Relaxed structures: amorphous Al55Sr31Si14 oxide

A learned potential made each cell by melting and quenching, and set its density. DFT then relaxed only the atoms.

A cell of the glass (Al18O47Si5Sr10), relaxed in r2SCAN:
80
Lattice="10.4278 0 0 0 10.4278 0 0 0 10.4278" pbc="T T T"
O 4.294 7.442 0.029
Sr 6.847 7.571 0.17
Al 3.523 5.929 0.439
O 8.681 5.625 0.642
Sr 7.66 1.948 0.727
O 0.134 2.614 1.009
O 3.821 9.933 1.217
O 5.076 1.677 1.3
Al 3.125 1.266 1.357
O 7.003 9.896 1.426
O 9.934 9.122 1.549
Sr 0.651 5.158 1.754
Al 5.397 0.089 1.938
O 1.525 0.398 2.121
Si 7.932 5.315 2.073
O 7.435 3.755 2.195
O 3.225 5.724 2.196
O 6.603 6.257 2.177
Sr 4.958 3.932 2.418
O 2.899 2.619 2.475
Al 8.494 9.797 2.506
Al 0.345 1.662 2.556
O 9.078 1.061 2.74
O 1.42 7.6 2.701
Al 0.944 9.258 2.757
O 9.032 5.464 3.277
Al 2.561 6.633 3.637
O 5.372 10.416 3.678
O 8.118 8.711 3.762
O 0.702 2.759 3.891
Sr 5.96 7.822 3.97
Al 2.514 2.828 4.207
Sr 8.647 3.212 4.28
O 0.522 9.592 4.419
O 3.651 7.537 4.641
O 3.647 4.163 4.734
O 1.401 5.942 4.835
Sr 9.716 7.356 4.821
Al 4.966 1.094 4.964
O 3.291 1.548 5.147
O 5.999 2.62 5.146
O 6.072 5.503 5.714
Al 5.05 4.046 5.779
Al 0.79 9.964 6.097
Al 3.384 7.928 6.31
Al 1.585 5.467 6.501
O 5.334 0.426 6.576
O 9.208 3.121 6.734
O 1.461 3.714 6.696
O 2.333 9.29 6.652
O 0.737 1.187 6.79
O 5.198 7.993 6.841
O 9.748 9.215 6.837
Al 6.316 6.591 7.027
O 7.962 7.285 7.115
Si 0.287 2.696 7.164
Sr 7.165 1.86 7.306
O 2.813 6.578 7.343
Sr 3.152 1.243 7.638
O 4.916 3.693 7.585
O 0.394 6.188 7.677
Al 5.549 9.526 7.66
Si 8.608 8.648 7.805
O 7.29 9.631 8.065
O 6.324 5.781 8.588
Sr 8.943 5.066 8.727
O 0.256 2.834 8.839
Al 1.649 6.887 8.754
O 4.379 9.769 8.908
Si 5.605 4.321 8.965
O 6.88 3.325 9.251
O 9.195 8.305 9.303
O 1.667 8.539 9.704
O 10.263 0.48 9.867
Si 0.683 1.846 10.096
O 1.937 5.821 10.105
O 2.293 1.584 10.162
O 4.634 4.624 10.242
Al 3.485 8.961 10.191
Al 0.007 9.204 10.247

A cell of the glass (Al18O47Si5Sr10), relaxed in r2SCAN:
80
Lattice="10.4278 0 0 0 10.4278 0 0 0 10.4278" pbc="T T T"
Si 5.692 5.045 0.03
Sr 6.115 1.368 0.089
O 6.882 4.094 0.458
Sr 2.243 9.624 0.47
O 3.23 1.569 0.606
Al 6.323 8.068 0.657
Sr 9.227 4.562 0.943
O 8.02 8.404 0.881
O 4.452 5.182 1.067
Al 1.533 6.607 1.155
O 10.251 6.714 1.393
O 9.787 2.097 1.488
O 1.774 4.9 1.628
O 2.887 7.58 1.854
Al 9.389 8.089 1.941
Si 3.466 1.495 2.191
Al 4.211 6.467 2.223
O 5.706 7.503 2.326
O 0.208 9.278 2.258
O 4.926 0.827 2.412
O 2.399 0.42 2.902
O 3.412 2.87 2.995
Al 9.147 2.135 3.085
Al 2.584 4.397 3.118
O 7.395 2.15 3.224
O 8.56 7.541 3.444
Al 6.906 8.124 3.519
O 6.821 9.805 3.499
Al 6.218 0.964 3.62
Al 0.847 10.217 3.553
O 9.442 3.802 3.651
O 3.685 5.676 3.668
Sr 4.053 9.13 4.066
O 9.942 0.832 4.168
O 1.73 3.982 4.613
O 0.353 6.267 4.819
Al 0.074 4.506 4.865
Al 9.327 7.169 5.013
O 1.511 9.476 5.048
O 5.213 1.093 5.12
O 6.173 7.83 5.111
Sr 7.524 3.793 5.224
Al 9.153 0.303 5.719
Sr 3.125 2.275 5.681
O 8.592 8.862 5.797
O 7.803 1.356 5.923
Sr 2.759 5.82 5.943
O 8.286 6.091 5.852
O 3.394 8.137 6.231
Si 7.041 8.456 6.325
O 9.882 3.844 6.379
O 4.564 4.135 6.52
Si 1.974 8.888 6.527
Al 6.243 1.002 6.562
O 6.287 9.738 7.017
O 10.134 0.212 7.109
O 0.956 7.82 7.21
O 6.978 4.56 7.648
Al 8.041 5.987 7.585
O 2.378 10.072 7.591
O 1.644 2.352 7.67
Si 5.541 3.803 7.749
O 7.102 7.531 7.664
O 5.714 2.155 7.807
Al 0.382 3.628 7.824
Al 1.056 0.747 8.036
O 1.449 5.054 8.046
Sr 4.745 8.147 8.39
Al 0.713 6.592 8.494
O 9.401 6.343 8.628
Sr 8.908 9.226 8.98
O 4.868 4.305 9.172
O 10.201 3.193 9.438
O 0.547 0.439 9.691
O 8.24 0.882 9.782
O 1.658 7.163 9.881
Sr 2.526 3.681 10.029
O 6.057 6.599 10.072
Al 9.729 1.635 10.228
O 5.349 9.291 10.332

A cell of the glass (Al18O46Si4Sr11), relaxed in r2SCAN:
79
Lattice="10.4089 0 0 0 10.4089 0 0 0 10.4089" pbc="T T T"
O 10.06 5.412 0.193
O 6.651 0.741 0.296
Sr 1.931 4.336 0.451
Sr 5.222 9.126 0.48
O 7.496 5.372 0.582
Al 8.742 4.153 0.731
O 3.3 7.459 0.906
O 2.98 0.405 1.025
O 4.206 4.76 0.956
O 0.324 8.322 0.962
Al 10.244 6.697 1.46
O 5.852 7.107 1.695
Al 4.356 6.271 1.837
Al 1.896 8.025 1.779
O 0.969 3.106 2.197
O 8.792 3.599 2.413
O 1.322 6.369 2.377
Sr 6.906 1.512 2.627
O 9.001 6.744 2.609
Al 7.276 7.05 2.676
Al 3.218 0.19 2.751
O 9.414 1.106 2.766
Si 10.049 2.592 2.918
O 7.382 8.792 3.075
O 2.126 9.195 3.073
O 4.882 9.998 3.102
O 4.097 5.943 3.568
O 3.173 1.626 3.82
Sr 9.715 9.278 3.86
Sr 2.297 4.234 4.014
O 6.954 5.904 4.001
Al 6.053 9.174 4.16
O 10.354 3.03 4.53
Sr 9.126 5.304 4.58
Al 5.417 6.065 4.789
O 5.554 1.945 5.009
Sr 2.965 7.997 5.027
O 5.407 7.837 5.144
Si 3.951 1.753 5.255
O 6.987 10.042 5.387
O 0.186 0.33 5.512
Al 9.837 1.869 5.815
O 8.145 2.308 5.786
O 3.364 3.095 5.985
O 9.433 7.341 5.998
O 3.71 0.41 6.149
Al 6.797 1.214 6.054
O 2.718 5.879 6.16
O 5.39 5.082 6.267
O 1.333 8.644 6.676
Al 3.735 4.636 6.826
Si 10.346 7.948 7.174
Al 0.651 10.348 7.218
Sr 6.818 8.364 7.263
Sr 7.271 3.883 7.539
O 10.265 1.567 7.565
O 6.557 1.21 7.773
Al 3.77 10.387 7.833
O 10.05 4.205 7.932
O 9.669 9.277 7.904
O 4.576 8.907 8.186
O 0.413 6.921 8.355
O 2.044 0 8.455
O 8.077 6.062 8.548
Sr 2.921 7.186 8.496
O 3.521 4.701 8.601
Al 9.766 5.65 8.803
Al 10.331 2.729 8.85
O 4.182 1.152 9.127
O 5.612 6.24 9.339
Al 5.912 1.604 9.362
O 5.935 3.346 9.449
O 1.406 2.352 9.718
Al 4.872 4.672 9.743
Al 2.538 1.047 9.875
Si 7.127 6.495 9.867
O 9.019 2.847 10.027
O 7.44 8.077 10.019
Sr 8.943 9.971 10.275

A cell of the glass (Al18O47Si5Sr10), relaxed in r2SCAN:
80
Lattice="10.4278 0 0 0 10.4278 0 0 0 10.4278" pbc="T T T"
O 7.847 6.862 0.048
Si 3.694 8.559 0.027
Sr 1.922 2.339 0.388
Al 8.428 0.491 0.618
O 7.096 1.736 0.643
O 9.029 3.899 0.659
O 5.177 8.671 0.671
O 10.101 7.967 0.84
O 10.115 0.87 0.939
O 2.604 9.397 0.97
O 1.93 4.567 1.093
Al 2.834 6.003 1.309
Al 5.009 3.957 1.408
Al 7.872 3.08 1.598
O 4.44 5.554 1.864
O 8.016 9.757 1.859
O 4.058 2.62 2.056
Sr 6.508 6.857 2.116
O 6.558 3.968 2.306
Al 9.366 8.693 2.26
Sr 5.45 0.144 2.421
Sr 0.054 5.281 2.453
O 2.022 7.045 2.509
Al 1.982 8.817 2.546
Al 10.328 1.028 2.737
O 1.313 2.034 2.809
O 8.757 2.196 2.852
O 0.392 9.596 2.856
Al 2.857 2.541 3.375
O 8.717 7.486 3.359
O 3.165 9.133 3.838
O 3.684 1.366 4.34
O 2.936 4.01 4.39
O 6.562 1.124 4.519
Al 8.2 1.804 4.487
O 9.67 0.779 4.573
Sr 5.507 3.469 4.643
Sr 3.381 6.716 4.624
O 6.535 8.879 4.61
O 5.631 5.966 4.731
O 0.622 5.189 4.873
Al 8.09 8.093 4.913
Al 3.073 10.374 5.093
O 8.04 3.071 5.619
Si 1.793 4.322 5.574
O 9.527 8.852 5.719
Al 6.093 10.227 5.658
O 1.459 10.191 5.779
Si 10.289 10.27 5.768
O 7.791 6.759 6.056
O 1.331 2.921 6.232
Si 6.259 6.181 6.212
O 4.36 10.261 6.389
O 2.528 5.329 6.642
O 6.214 4.643 6.893
Sr 10.124 6.381 6.919
O 7.195 10.218 6.982
O 9.946 0.767 7.182
Al 7.699 3.716 7.182
O 5.406 7.066 7.256
Al 0.938 2.009 7.629
Al 8.228 0.785 7.918
O 8.879 4.623 8.012
Al 3.807 0.223 8.127
O 2.223 1.023 8.325
O 7.391 2.334 8.291
Sr 4.1 5.435 8.5
O 9.518 7.963 8.69
Sr 6.817 8.457 8.845
O 3.53 9.12 8.942
O 5.029 1.019 9.046
O 0.364 2.905 9.001
O 8.418 10.387 9.415
Al 9.719 4.213 9.505
Al 6.113 2.223 9.582
Sr 0.615 9.664 9.561
O 10.373 5.811 9.837
O 5.278 3.692 10.096
Si 9.39 7.085 10.053
O 3.212 6.994 10.311

A cell of the glass (Al18O45Si4Sr10), relaxed in r2SCAN:
77
Lattice="10.2874 0 0 0 10.2874 0 0 0 10.2874" pbc="T T T"
O 0.2 1.597 0.03
O 2.981 4.026 0.118
O 1.192 8.991 0.084
O 8.256 3.776 0.292
Al 2.975 5.718 0.377
O 4.618 6.25 0.413
O 8.26 9.788 0.37
Al 9.449 2.679 0.953
O 0.609 3.742 1.162
Sr 10.165 7.359 1.305
Sr 5.331 9.867 1.304
Sr 6.258 4.778 1.395
Sr 1.661 0.43 1.732
O 2.264 5.993 1.991
Al 8.529 10.237 2.102
O 8.78 1.701 2.218
Al 1.496 4.398 2.517
O 3.558 8.719 2.659
O 9.996 9.367 2.658
O 7.05 9.844 2.89
O 4.205 1.022 2.98
O 2.575 3.144 3.061
Al 2.939 7.165 3.238
O 5.161 3.554 3.343
O 0.257 4.951 3.539
Si 3.929 2.491 3.641
O 7.03 5.328 3.733
Al 3.551 9.9 4.03
O 1.982 0.342 4.217
O 4.105 6.186 4.165
Sr 7.935 2.613 4.308
O 8.989 7.492 4.312
O 1.585 7.669 4.252
Al 0.055 8.629 4.318
Al 5.396 5.033 4.356
O 10.263 2.456 4.886
Al 8.19 6.079 4.892
Al 0.244 4.182 5.075
Sr 6.901 8.991 5.115
Al 0.801 0.981 5.331
O 3.955 2.256 5.255
O 4.358 9.29 5.425
O 10.115 9.823 5.601
O 9.037 4.808 5.776
O 7.448 0.959 5.918
O 5.539 4.391 6.042
O 1.596 4.524 6.146
O 7.076 6.697 6.126
Sr 2.81 6.799 6.311
Al 4.803 2.884 6.607
O 1.535 1.487 6.898
Al 6.181 5.675 7.185
Al 1.858 3.202 7.267
Sr 3.502 0.074 7.374
Si 7.126 1 7.465
O 5.567 1.554 7.548
O 3.601 3.251 7.825
O 4.844 6.584 7.84
O 1.776 8.613 7.789
Sr 9.51 5.424 8.145
O 7.428 9.766 8.117
Sr 10.227 0.091 8.386
O 8.009 1.999 8.377
O 7.09 4.777 8.358
O 0.882 3.653 8.621
O 8.909 7.692 9.208
Al 7.209 3.286 9.256
Si 2.132 8.241 9.317
Al 4.931 7.351 9.387
O 3.73 8.655 9.499
Si 7.773 8.799 9.466
Al 4.011 2.875 9.555
O 1.958 6.618 9.551
O 2.862 1.596 9.908
O 6.358 8.175 9.919
O 5.665 2.95 10.044
Al 1.475 2.875 10.073

A cell of the glass (Al18O47Si5Sr10), relaxed in r2SCAN:
80
Lattice="10.4278 0 0 0 10.4278 0 0 0 10.4278" pbc="T T T"
O 0.141 4.016 0.197
O 2.114 6.279 0.315
O 5.108 1.381 0.494
O 10.329 1.276 0.555
O 3.397 9.75 0.593
Si 8.936 4.004 0.71
O 6.676 7.541 0.662
Al 2.319 8.16 0.669
Al 3.365 1.098 0.847
Al 3.727 5.644 0.787
O 8.425 5.493 0.89
Al 5.138 8.837 0.852
O 4.059 7.408 1.193
O 7.674 0.895 1.513
Si 6.081 1.036 1.796
Al 7.75 6.755 1.846
Al 9.29 1.503 1.933
O 1.244 8.457 2.028
O 9.01 3.244 2.154
O 3.852 4.598 2.184
O 5.682 9.896 2.22
O 2.98 1.744 2.425
O 8.989 7.937 2.392
O 0.355 6.009 2.785
Si 0.105 7.569 2.843
O 5.739 2.232 2.851
Al 4.134 3.001 2.977
O 6.794 6.381 3.243
O 10.002 0.898 3.377
Sr 1.212 4.129 3.762
Sr 1.748 10.295 3.75
Sr 4.464 6.369 3.954
Sr 7.498 9.055 4.086
Sr 7.638 4.199 4.223
O 0.307 8.185 4.374
O 3.649 3.515 4.585
Al 9.548 1.511 4.967
O 9.715 3.245 5.084
O 3.111 8.375 5.05
O 7.986 0.763 5.27
Al 1.52 7.53 5.47
O 1.764 5.814 5.602
O 6.154 2.913 5.725
O 5.885 7.834 5.694
O 0.471 0.84 5.887
O 5.221 0.087 5.977
Al 4.608 3.618 6.033
Al 4.526 8.919 6.055
Al 6.567 1.266 6.167
O 5.033 5.35 6.336
O 7.852 5.476 6.444
Al 6.452 6.457 6.668
Sr 10.148 4.745 6.962
O 1.128 8.029 7.119
Si 0.597 0.728 7.49
O 4.073 3.052 7.635
Sr 3.251 6.208 7.721
O 3.83 8.638 7.682
O 2.158 0.356 7.804
O 6.773 1.457 7.893
Al 2.187 9.07 8.069
O 10.117 9.952 8.098
O 0.179 2.099 8.282
Sr 4.642 0.565 8.447
Sr 6.574 3.893 8.428
O 6.368 6.868 8.421
O 1.767 4.452 8.674
Al 10.22 8.177 8.662
O 10.255 6.41 8.881
Al 3.211 3.539 9.061
O 8.464 8.404 9.205
Sr 8.313 0.605 9.444
Si 6.944 7.949 9.495
O 1.441 8.548 9.576
O 5.939 9.266 9.67
O 4.266 4.759 9.787
Al 0.866 5.456 9.85
Al 0.703 2.397 9.949
O 8.191 3.185 9.988
O 2.536 2.195 10.071
